Relaxed structures from a DFT study of the reaction H2Se(g) → SeH* + H* (dissociative adsorption) at two bonded surface atoms (bare Ge and bare Ge) on otherwise H-covered Ge(110)

They can include metastable forms and reference structures, such as a clean host or a free molecule. Learned potentials proposed many of the starting structures, and made any amorphous part.

A slab (Ge60H24Se), relaxed in r2SCAN+rVV10 with the first 24 atoms held:
85
Lattice="12.0007 0 0 0 11.3144 0 0 0 25" pbc="T T F"
H 0 0.889 6
H 4 0.889 6
H 8.001 0.889 6
H 2 3.354 6
H 6 3.354 6
H 10.001 3.354 6
H 0 6.546 6
H 4 6.546 6
H 8.001 6.546 6
H 2 9.011 6
H 6 9.011 6
H 10.001 9.011 6
Ge 0 0 7.257
Ge 4 0 7.257
Ge 8.001 0 7.257
Ge 2 4.243 7.257
Ge 6 4.243 7.257
Ge 10.001 4.243 7.257
Ge 0 5.657 7.257
Ge 4 5.657 7.257
Ge 8.001 5.657 7.257
Ge 2 9.9 7.257
Ge 6 9.9 7.257
Ge 10.001 9.9 7.257
Ge -0.001 1.415 9.236
Ge 4.003 1.416 9.235
Ge 7.996 1.416 9.237
Ge 2 2.824 9.234
Ge 5.999 2.831 9.237
Ge 9.999 2.825 9.236
Ge 0.001 7.075 9.234
Ge 4 7.067 9.247
Ge 7.999 7.072 9.237
Ge 2.004 8.484 9.236
Ge 5.998 8.483 9.235
Ge 9.999 8.485 9.236
Ge 7.99 0.005 11.233
Ge 5.992 4.241 11.229
Ge 9.998 4.245 11.223
Ge 2.01 4.25 11.219
Ge 0 5.658 11.224
Ge 7.994 5.654 11.226
Ge 2.007 9.896 11.231
Ge 5.999 9.887 11.234
Ge 9.993 9.909 11.224
Ge 0.006 11.311 11.227
Ge 4.005 11.31 11.224
Ge 4.005 5.673 11.26
Ge 4.025 1.422 13.211
Ge 7.983 1.428 13.224
Ge 11.994 1.425 13.217
Ge 2.012 2.817 13.217
Ge 9.992 2.83 13.216
Ge 5.999 2.87 13.249
Ge 7.991 7.05 13.23
Ge 11.998 7.101 13.197
Ge 5.978 8.448 13.214
Ge 2.033 8.466 13.212
Ge 9.978 8.478 13.202
Ge 3.997 6.994 13.329
Ge 2.155 4.509 14.991
Ge 5.887 4.331 15.207
Ge 10 4.261 15.184
Ge 7.971 5.614 15.203
Ge 11.997 5.658 15.159
Ge 2.002 9.9 15.188
Ge 6.018 9.882 15.182
Ge 9.973 9.895 15.18
Ge 4.019 11.266 15.158
Ge 7.992 11.302 15.188
Ge 11.983 11.259 15.152
Ge 4.053 5.975 15.62
H 4.05 0.848 16.433
H 11.95 0.837 16.433
H 5.998 3.367 16.418
H 10.052 3.36 16.438
H 0.031 6.541 16.423
H 8.023 6.538 16.438
H 9.994 9.01 16.441
H 7.995 0.862 16.457
H 1.996 9.028 16.457
H 6.006 9.014 16.453
H 0.956 2.123 16.799
H 3.062 2.185 16.887
Se 1.967 3.138 17.217

A slab (Ge60H24Se), relaxed in r2SCAN+rVV10 with the first 24 atoms held:
85
Lattice="12.0007 0 0 0 11.3144 0 0 0 25" pbc="T T F"
H 0 0.889 6
H 4 0.889 6
H 8.001 0.889 6
H 2 3.354 6
H 6 3.354 6
H 10.001 3.354 6
H 0 6.546 6
H 4 6.546 6
H 8.001 6.546 6
H 2 9.011 6
H 6 9.011 6
H 10.001 9.011 6
Ge 0 0 7.257
Ge 4 0 7.257
Ge 8.001 0 7.257
Ge 2 4.243 7.257
Ge 6 4.243 7.257
Ge 10.001 4.243 7.257
Ge 0 5.657 7.257
Ge 4 5.657 7.257
Ge 8.001 5.657 7.257
Ge 2 9.9 7.257
Ge 6 9.9 7.257
Ge 10.001 9.9 7.257
Ge -0.001 1.415 9.236
Ge 4.003 1.416 9.235
Ge 7.996 1.416 9.237
Ge 2 2.824 9.234
Ge 6 2.831 9.237
Ge 9.999 2.825 9.235
Ge 0.001 7.075 9.234
Ge 4 7.067 9.247
Ge 7.999 7.072 9.237
Ge 2.003 8.484 9.235
Ge 5.997 8.483 9.235
Ge 9.999 8.485 9.236
Ge 7.989 0.004 11.232
Ge 5.994 4.242 11.229
Ge 9.997 4.244 11.222
Ge 2.009 4.251 11.219
Ge -0.001 5.658 11.224
Ge 7.995 5.656 11.227
Ge 2.006 9.894 11.23
Ge 5.998 9.886 11.233
Ge 9.992 9.908 11.224
Ge 0.004 11.309 11.226
Ge 4.004 11.31 11.223
Ge 4.005 5.672 11.261
Ge 4.024 1.423 13.209
Ge 7.984 1.427 13.223
Ge 11.99 1.418 13.216
Ge 2.004 2.811 13.21
Ge 9.992 2.829 13.214
Ge 5.999 2.869 13.248
Ge 7.995 7.055 13.229
Ge 11.997 7.103 13.195
Ge 5.978 8.448 13.213
Ge 2.033 8.466 13.211
Ge 9.981 8.487 13.208
Ge 3.996 6.994 13.329
Ge 2.148 4.5 14.983
Ge 4.02 11.257 15.15
Ge 5.891 4.33 15.204
Ge 9.997 4.258 15.182
Ge 7.973 5.616 15.2
Ge 11.995 5.653 15.153
Ge 1.997 9.901 15.182
Ge 6.024 9.882 15.18
Ge 9.991 9.909 15.184
Ge 7.998 11.302 15.188
Ge 11.996 11.285 15.174
Ge 4.045 5.959 15.614
H 4.044 0.84 16.428
H 11.988 0.866 16.437
H 6.002 3.37 16.419
H 10.046 3.361 16.437
H 0.036 6.534 16.42
H 8.024 6.538 16.437
H 10.001 9.018 16.441
H 7.99 0.866 16.455
H 2.001 9.026 16.451
H 6.005 9.011 16.45
H 2.892 2.007 16.809
Se 1.872 3.029 17.186
H 2.897 3.844 17.866

A slab (Ge60H24Se), relaxed in r2SCAN+rVV10 with the first 24 atoms held:
85
Lattice="12.0007 0 0 0 11.3144 0 0 0 25" pbc="T T F"
H 0 0.889 6
H 4 0.889 6
H 8.001 0.889 6
H 2 3.354 6
H 6 3.354 6
H 10.001 3.354 6
H 0 6.546 6
H 4 6.546 6
H 8.001 6.546 6
H 2 9.011 6
H 6 9.011 6
H 10.001 9.011 6
Ge 0 0 7.257
Ge 4 0 7.257
Ge 8.001 0 7.257
Ge 2 4.243 7.257
Ge 6 4.243 7.257
Ge 10.001 4.243 7.257
Ge 0 5.657 7.257
Ge 4 5.657 7.257
Ge 8.001 5.657 7.257
Ge 2 9.9 7.257
Ge 6 9.9 7.257
Ge 10.001 9.9 7.257
Ge -0.001 1.415 9.237
Ge 4.004 1.415 9.236
Ge 7.994 1.416 9.237
Ge 2.001 2.823 9.233
Ge 5.999 2.832 9.236
Ge 9.998 2.824 9.236
Ge 0.001 7.076 9.232
Ge 4 7.067 9.248
Ge 7.999 7.072 9.237
Ge 2.004 8.484 9.236
Ge 5.998 8.483 9.236
Ge 9.998 8.485 9.236
Ge 7.988 0.006 11.233
Ge 5.994 4.24 11.23
Ge 9.997 4.245 11.223
Ge 2.009 4.25 11.219
Ge -0.001 5.658 11.22
Ge 7.994 5.655 11.228
Ge 2.01 9.895 11.229
Ge 5.998 9.882 11.237
Ge 9.991 9.912 11.22
Ge 0.007 11.308 11.226
Ge 4.007 11.311 11.225
Ge 4.005 5.67 11.261
Ge 4.028 1.412 13.217
Ge 7.983 1.426 13.226
Ge 11.994 1.415 13.219
Ge 2.013 2.803 13.208
Ge 9.996 2.823 13.211
Ge 5.998 2.867 13.249
Ge 7.993 7.056 13.23
Ge 11.995 7.119 13.179
Ge 5.974 8.449 13.224
Ge 2.036 8.471 13.212
Ge 9.974 8.491 13.202
Ge 3.991 6.988 13.332
Ge 2.153 4.507 14.963
Ge 0.004 5.668 15.128
Ge 5.899 4.323 15.21
Ge 10.01 4.267 15.17
Ge 7.977 5.617 15.203
Ge 2.007 9.902 15.184
Ge 6.007 9.891 15.186
Ge 9.985 9.905 15.18
Ge 4.012 11.282 15.181
Ge 7.993 11.298 15.189
Ge 11.996 11.271 15.17
Ge 4.051 5.952 15.624
H 11.976 0.84 16.441
H 4.027 0.862 16.44
H 6.017 3.363 16.422
H 10.078 3.373 16.435
H 0.055 6.532 16.408
H 8.034 6.536 16.441
H 1.998 9.021 16.448
H 9.998 9.009 16.434
H 7.995 0.865 16.454
H 6.006 9.016 16.454
Se 1.843 3.046 17.207
H 0.373 3.144 17.209
H 1.967 4.285 17.994
